Relaxed crystal structures

P4Se4 (C2/c), relaxed in r2SCAN+D4:
{"group": "C2/c", "cell": {"a": 10.278, "b": 9.215, "c": 8.979, "beta": 103.63}, "sites": [["P", "8f", 0.0082, 0.1984, 0.4386], ["P", "8f", 0.1491, 0.379, 0.3788], ["Se", "4e", 0, 0.0327, 0.25], ["Se", "4e", 0, 0.544, 0.25], ["Se", "8f", 0.198, 0.2896, 0.1637]]}

P8Se12 (P-1), relaxed in r2SCAN+D4:
{"group": "P-1", "cell": {"a": 6.977, "b": 7.01, "c": 14.022, "alpha": 90.73, "beta": 88.7, "gamma": 123.28}, "sites": [["P", "2i", 0.5968, 0.1926, 0.354], ["P", "2i", 0.1053, 0.6481, 0.2828], ["P", "2i", 0.6101, 0.1185, 0.2012], ["P", "2i", 0.2055, 0.9743, 0.0346], ["Se", "2i", 0.8512, 0.1294, 0.4155], ["Se", "2i", 0.2128, 0.4785, 0.3799], ["Se", "2i", 0.7774, 0.5754, 0.3543], ["Se", "2i", 0.967, 0.4193, 0.1524], ["Se", "2i", 0.3626, 0.2193, 0.1622], ["Se", "2i", 0.1827, 0.2232, 0.936]]}

P14S6 (Cm), relaxed in r2SCAN+D4:
{"group": "Cm", "cell": {"a": 10.598, "b": 9.19, "c": 10.535, "beta": 97.45}, "sites": [["P", "4b", 0.904, 0.1244, 0.092], ["P", "4b", 0.1029, 0.1848, 0.1497], ["P", "4b", 0.8761, 0.1848, 0.8893], ["P", "2a", 0.1976, 0, 0.0664], ["P", "2a", 0.9731, 0, 0.8089], ["P", "2a", 0.3997, 0, 0.3684], ["P", "2a", 0.6972, 0, 0.5674], ["P", "4b", 0.0975, 0.1251, 0.3522], ["P", "4b", 0.672, 0.1246, 0.8643], ["S", "2a", 0.3869, 0, 0.1668], ["S", "2a", 0.8971, 0, 0.6113], ["S", "4b", 0.2886, 0.1729, 0.4256], ["S", "4b", 0.6216, 0.1729, 0.6681]]}

P14S6 (P1), relaxed in r2SCAN+D4:
{"group": "P1", "cell": {"a": 6.452, "b": 7.121, "c": 12.504, "alpha": 95.65, "beta": 71.88, "gamma": 118.88}, "sites": [["P", "1a", 0.124, 0.931, 0.021], ["P", "1a", 0.9039, 0.0658, 0.9726], ["P", "1a", 0.3473, 0.1835, 0.1136], ["P", "1a", 0.9889, 0.3629, 0.0602], ["P", "1a", 0.4066, 0.9597, 0.8629], ["P", "1a", 0.1003, 0.1818, 0.796], ["P", "1a", 0.3832, 0.4716, 0.0404], ["P", "1a", 0.4796, 0.2617, 0.7891], ["P", "1a", 0.2261, 0.6064, 0.3319], ["P", "1a", 0.4788, 0.9802, 0.533], ["P", "1a", 0.0304, 0.0875, 0.2705], ["P", "1a", 0.7853, 0.206, 0.2341], ["P", "1a", 0.1425, 0.7005, 0.7851], ["P", "1a", 0.9367, 0.851, 0.7387], ["S", "1a", 0.4625, 0.7033, 0.1654], ["S", "1a", 0.6621, 0.2587, 0.615], ["S", "1a", 0.2003, 0.3175, 0.3793], ["S", "1a", 0.8586, 0.484, 0.3268], ["S", "1a", 0.3935, 0.7058, 0.6264], ["S", "1a", 0.1075, 0.917, 0.5629]]}

P14Se6 (P1), relaxed in r2SCAN+D4:
{"group": "P1", "cell": {"a": 6.498, "b": 7.075, "c": 12.76, "alpha": 94.81, "beta": 72.6, "gamma": 115.42}, "sites": [["P", "1a", 0.124, 0.934, 0.021], ["P", "1a", 0.8925, 0.0628, 0.9741], ["P", "1a", 0.3312, 0.1862, 0.1103], ["P", "1a", 0.9567, 0.3561, 0.059], ["P", "1a", 0.395, 0.9571, 0.8655], ["P", "1a", 0.0658, 0.1638, 0.8001], ["P", "1a", 0.341, 0.4597, 0.0352], ["P", "1a", 0.4382, 0.2476, 0.7925], ["P", "1a", 0.1963, 0.6218, 0.3307], ["P", "1a", 0.4493, 0.9478, 0.5304], ["P", "1a", 0.0262, 0.0909, 0.2625], ["P", "1a", 0.7731, 0.2033, 0.2275], ["P", "1a", 0.141, 0.6952, 0.7967], ["P", "1a", 0.9185, 0.8343, 0.7527], ["Se", "1a", 0.4392, 0.7164, 0.1574], ["Se", "1a", 0.6314, 0.2449, 0.6113], ["Se", "1a", 0.1836, 0.3179, 0.3837], ["Se", "1a", 0.8164, 0.4956, 0.3238], ["Se", "1a", 0.3869, 0.669, 0.6322], ["Se", "1a", 0.0577, 0.8804, 0.5672]]}

As2P12Se6 (P1), relaxed in r2SCAN+D4:
{"group": "P1", "cell": {"a": 6.527, "b": 7.088, "c": 12.962, "alpha": 95.13, "beta": 71.86, "gamma": 115.68}, "sites": [["P", "1a", 0.124, 0.934, 0.021], ["P", "1a", 0.8973, 0.0652, 0.9743], ["P", "1a", 0.3309, 0.186, 0.1089], ["P", "1a", 0.9577, 0.3564, 0.0603], ["P", "1a", 0.3976, 0.9553, 0.8673], ["P", "1a", 0.0801, 0.1712, 0.8029], ["P", "1a", 0.3417, 0.4602, 0.0361], ["P", "1a", 0.4503, 0.2502, 0.797], ["As", "1a", 0.1923, 0.6279, 0.337], ["As", "1a", 0.4771, 0.9553, 0.5276], ["P", "1a", 0.0219, 0.0857, 0.2589], ["P", "1a", 0.7694, 0.1989, 0.2259], ["P", "1a", 0.1423, 0.6973, 0.799], ["P", "1a", 0.928, 0.843, 0.7554], ["Se", "1a", 0.4421, 0.7189, 0.1535], ["Se", "1a", 0.6599, 0.2598, 0.6201], ["Se", "1a", 0.1689, 0.297, 0.3836], ["Se", "1a", 0.7924, 0.4792, 0.3268], ["Se", "1a", 0.3852, 0.6585, 0.6392], ["Se", "1a", 0.0636, 0.8897, 0.5731]]}

SbP6Se3 (P1), relaxed in r2SCAN+D4:
{"group": "P1", "cell": {"a": 6.578, "b": 7.085, "c": 13.345, "alpha": 94.62, "beta": 70.62, "gamma": 114.16}, "sites": [["P", "1a", 0.124, 0.934, 0.021], ["P", "1a", 0.8989, 0.0718, 0.9786], ["P", "1a", 0.3224, 0.1765, 0.107], ["P", "1a", 0.9512, 0.3562, 0.0648], ["P", "1a", 0.3986, 0.9555, 0.8694], ["P", "1a", 0.0819, 0.1771, 0.8103], ["P", "1a", 0.3302, 0.4534, 0.0391], ["P", "1a", 0.4483, 0.2518, 0.8031], ["Sb", "1a", 0.1685, 0.6135, 0.3468], ["Sb", "1a", 0.4986, 0.9632, 0.5276], ["P", "1a", 0.0088, 0.0663, 0.2525], ["P", "1a", 0.7578, 0.1862, 0.2243], ["P", "1a", 0.1473, 0.7034, 0.8063], ["P", "1a", 0.934, 0.8527, 0.7664], ["Se", "1a", 0.4323, 0.7068, 0.1515], ["Se", "1a", 0.6773, 0.2748, 0.6312], ["Se", "1a", 0.1393, 0.2468, 0.3815], ["Se", "1a", 0.7495, 0.4464, 0.3324], ["Se", "1a", 0.3839, 0.6469, 0.6519], ["Se", "1a", 0.057, 0.9017, 0.5883]]}
